Relaxed surfaces of Ag3Mo2O8 (R-3m)

Miller indices refer to the conventional cell with roughly a = 6.5 Å, c = 16.0 Å. A slab's termination, or an adsorbate's site, needn't be the most stable one. Unless it was free, the lattice is the bulk crystal's, which may come from another functional.

A (01-12) slab (12 Ag, 8 Mo and 32 O atoms, net moment 3.3 μB), relaxed in r2SCAN with the first 16 atoms held:
52
Lattice="6.388 0 0 0 13.118 0 0 0 23.7295" pbc="T T F"
Mo 0 1.718 10.631
Mo 0 8.277 10.631
O 0 3.175 11.622
O 0 9.734 11.622
O 0 0.276 11.679
O 0 6.835 11.679
Ag 1.597 5.172 11.865
Ag 4.791 5.172 11.865
Ag 1.597 11.731 11.865
Ag 4.791 11.731 11.865
O 3.194 0.611 12.108
O 3.194 3.51 12.05
O 3.194 7.17 12.108
O 3.194 10.069 12.05
Mo 3.194 2.068 13.099
Mo 3.194 8.627 13.099
O 5.619 6.516 7.008
O 0.769 13.075 7.008
Ag 0.281 1.918 7.307
Ag 6.107 8.477 7.307
O 5.911 3.792 7.429
O 0.477 10.351 7.429
Mo 5.883 5.32 8.279
Mo 0.505 11.879 8.279
O 1.02 5.581 9.14
O 5.368 12.14 9.14
Ag 3.386 0.312 9.527
O 4.507 5.353 9.45
Ag 3.002 6.871 9.527
O 1.881 11.912 9.45
O 1.438 1.651 9.579
O 4.914 1.777 9.643
O 4.95 8.21 9.579
O 1.474 8.336 9.643
O 4.668 2.009 14.086
O 1.72 8.568 14.086
O 1.756 2.135 14.15
Ag 6.196 3.474 14.202
O 4.632 8.694 14.15
Ag 0.192 10.033 14.202
O 1.313 4.992 14.279
O 5.075 11.551 14.279
O 4.214 4.764 14.59
O 2.174 11.323 14.59
Mo 2.689 5.025 15.451
Mo 3.699 11.584 15.451
O 2.717 6.552 16.301
O 3.671 13.111 16.301
Ag 2.913 1.868 16.423
Ag 3.475 8.427 16.423
O 2.425 3.829 16.722
O 3.963 10.388 16.722

A (01-12) slab with F added as an adsorbate (12 Ag, 1 F, 8 Mo and 32 O atoms, net moment 2.5 μB), relaxed in r2SCAN with the first 28 atoms held:
53
Lattice="6.388 0 0 0 13.118 0 0 0 23.7295" pbc="T T F"
O 5.619 6.516 5.758
O 0.769 13.075 5.758
Ag 0.281 1.918 6.057
Ag 6.107 8.477 6.057
O 5.911 3.792 6.179
O 0.477 10.351 6.179
Mo 5.883 5.32 7.029
Mo 0.505 11.879 7.029
O 1.02 5.581 7.89
O 5.368 12.14 7.89
O 4.507 5.353 8.2
O 1.881 11.912 8.2
Ag 3.386 0.312 8.277
O 1.438 1.651 8.329
Ag 3.002 6.871 8.277
O 4.95 8.21 8.329
O 4.914 1.777 8.393
O 1.474 8.336 8.393
Mo 0 1.718 9.381
Mo 0 8.277 9.381
O 0 0.276 10.429
O 0 3.175 10.372
O 0 6.835 10.429
O 0 9.734 10.372
Ag 1.597 5.172 10.615
Ag 4.791 5.172 10.615
Ag 1.597 11.731 10.615
Ag 4.791 11.731 10.615
O 3.164 3.477 10.741
O 3.193 0.54 10.827
O 3.202 10.101 10.801
O 3.373 7.24 11.081
Mo 3.182 2.034 11.795
Mo 3.106 8.743 11.941
O 1.515 8.652 12.635
O 1.751 2.041 12.834
O 4.627 2.083 12.826
Ag 0 3.42 12.92
Ag 0.195 10.35 12.892
O 1.725 4.891 13.019
O 4.663 4.923 13.015
O 5.104 11.917 13.099
O 4.391 9.041 13.254
O 2.338 11.327 13.497
Mo 3.191 5.211 13.974
Mo 3.829 11.719 14.323
O 3.129 6.896 14.521
Ag 3.817 8.636 15.132
O 3.638 0.082 15.225
Ag 3.391 2.112 15.22
O 3.207 4.161 15.374
O 4.278 10.483 15.593
F 3.343 8.269 16.932

A (01-12) slab with F added as an adsorbate (12 Ag, 1 F, 8 Mo and 32 O atoms, net moment 2.6 μB), relaxed in r2SCAN with the first 28 atoms held:
53
Lattice="6.388 0 0 0 13.118 0 0 0 23.7295" pbc="T T F"
O 5.619 6.516 5.758
O 0.769 13.075 5.758
Ag 0.281 1.918 6.057
Ag 6.107 8.477 6.057
O 5.911 3.792 6.179
O 0.477 10.351 6.179
Mo 5.883 5.32 7.029
Mo 0.505 11.879 7.029
O 1.02 5.581 7.89
O 5.368 12.14 7.89
O 4.507 5.353 8.2
O 1.881 11.912 8.2
Ag 3.386 0.312 8.277
O 1.438 1.651 8.329
Ag 3.002 6.871 8.277
O 4.95 8.21 8.329
O 4.914 1.777 8.393
O 1.474 8.336 8.393
Mo 0 1.718 9.381
Mo 0 8.277 9.381
O 0 0.276 10.429
O 0 3.175 10.372
O 0 6.835 10.429
O 0 9.734 10.372
Ag 1.597 5.172 10.615
Ag 4.791 5.172 10.615
Ag 1.597 11.731 10.615
Ag 4.791 11.731 10.615
O 3.215 10.063 10.632
O 3.187 3.533 10.736
O 3.111 7.082 10.693
O 3.257 0.616 10.839
Mo 3.136 8.59 11.645
Mo 3.195 2.101 11.802
O 4.563 8.526 12.657
O 1.685 8.616 12.662
O 1.726 2.117 12.78
O 4.622 2.181 12.885
Ag 6.377 3.55 12.928
Ag 0.192 10.042 12.888
O 4.995 11.422 13.015
O 2.098 11.556 12.988
O 1.707 5.011 13.138
O 4.635 5.042 13.078
Mo 3.188 5.169 14.121
Mo 3.507 11.486 14.061
O 3.2 6.706 15
Ag 4.572 8.237 15.05
F 6.171 9.473 14.987
Ag 3.411 1.831 15.082
O 3.357 10.079 15.087
O 3.549 12.904 15.102
O 3.224 3.881 15.319

A (01-12) slab (12 Ag, 8 Mo and 32 O atoms, net moment 3.3 μB), relaxed in r2SCAN with the first 28 atoms held:
52
Lattice="6.388 0 0 0 13.118 0 0 0 23.7295" pbc="T T F"
O 5.619 6.516 5.758
O 0.769 13.075 5.758
Ag 0.281 1.918 6.057
Ag 6.107 8.477 6.057
O 5.911 3.792 6.179
O 0.477 10.351 6.179
Mo 5.883 5.32 7.029
Mo 0.505 11.879 7.029
O 1.02 5.581 7.89
O 5.368 12.14 7.89
O 4.507 5.353 8.2
O 1.881 11.912 8.2
Ag 3.386 0.312 8.277
O 1.438 1.651 8.329
Ag 3.002 6.871 8.277
O 4.95 8.21 8.329
O 4.914 1.777 8.393
O 1.474 8.336 8.393
Mo 0 1.718 9.381
Mo 0 8.277 9.381
O 0 0.276 10.429
O 0 3.175 10.372
O 0 6.835 10.429
O 0 9.734 10.372
Ag 1.597 5.172 10.615
Ag 4.791 5.172 10.615
Ag 1.597 11.731 10.615
Ag 4.791 11.731 10.615
O 3.177 3.544 10.702
O 3.211 10.099 10.698
O 3.038 0.626 10.827
O 3.331 7.171 10.831
Mo 3.17 2.113 11.777
Mo 3.212 8.667 11.771
O 4.681 1.989 12.69
O 1.704 8.574 12.695
O 1.789 2.247 12.9
Ag 6.159 3.501 12.914
O 4.594 8.796 12.889
Ag 0.203 10.072 12.912
O 1.238 5.056 13.02
O 5.102 11.618 13.027
O 4.129 4.702 13.313
O 2.201 11.318 13.278
Mo 2.622 5.035 14.183
Mo 3.703 11.617 14.17
O 3.614 0.033 15.006
O 2.731 6.576 15.002
Ag 3.482 8.458 15.136
Ag 2.829 1.9 15.155
O 3.96 10.428 15.448
O 2.324 3.865 15.472
